Tetragonal LiSrGaP2 from first principles

This crystal was built from LiBaGaP2 (I-4m2; itself a randomly generated crystal) by replacing Ba by Sr.

How was it computed?
Structure relaxed by PBEsol in the program Quantum ESPRESSO. Also run on that structure: G0W0@PBE (VASP) and r2SCAN (GPAW). Relaxed separately: the machine-learned potential PET-OMat-S.

Computing times, on virtual CPUs of a shared server
Method | k-points | One run
PBEsol (Quantum ESPRESSO) | 6×6×6 | not given
r2SCAN (GPAW) | 6×6×6 | 2 min on 2 CPUs
HSE06@PBE (GPAW) | 4×4×4 | 66 s on 2 CPUs
G0W0@PBE (VASP) | 3×3×3 | not given
PET-OMat-S | n/a | under 1 s on 1 CPU
One run is the wall time to compute the 5-atom cell from scratch, at fixed geometry with those k-points, plus any analysis of its bands, orbitals and charges, which differs between methods.

The G0W0@PBE gap is rough, as its k-mesh is coarse. The formation energy's elemental references include orthorhombic P. In PBEsol, the conduction edge lies off the points of symmetry and was only roughly located, which at times puts the electron mass 10% or more off.

Where are the atoms?
The crystal is tetragonal (I-4m2). Its primitive cell in fractional coordinates:
a, b, c = 3.885, 3.885, 6.912 Å; α, β, γ = 106.32°, 73.68°, 90°
Li 0.25 0.25 0.5
P 0.1333 0.8667 0.7334
P 0.8667 0.1333 0.2666
Ga 0.75 0.75 0.5
Sr 0.5 0.5 0

What does the calculation predict?
Band gap (eV): PBEsol gives 0.66, G0W0@PBE gives 1.23, r2SCAN gives 1.03
Formation energy (eV/atom): PBEsol gives −0.790, PET-OMat-S gives −0.782
Volume per atom (Å³): PBEsol gives 19.15, PET-OMat-S gives 20.05
Bulk modulus (GPa): PET-OMat-S gives 53
Harmonic-mean electron mass (m_e): PBEsol gives 0.313
Shear modulus (GPa): PET-OMat-S gives 26
Debye temperature from elasticity (K): PET-OMat-S gives 324

In PBEsol the gap is indirect; the valence edge is mainly P p. RPBE in the program GPAW disagrees on the harmonic-mean electron mass, giving 0.149 m_e.

What is known of its stability?
At 0 K, PBEsol in the program VASP finds no imaginary vibration at the zone centre.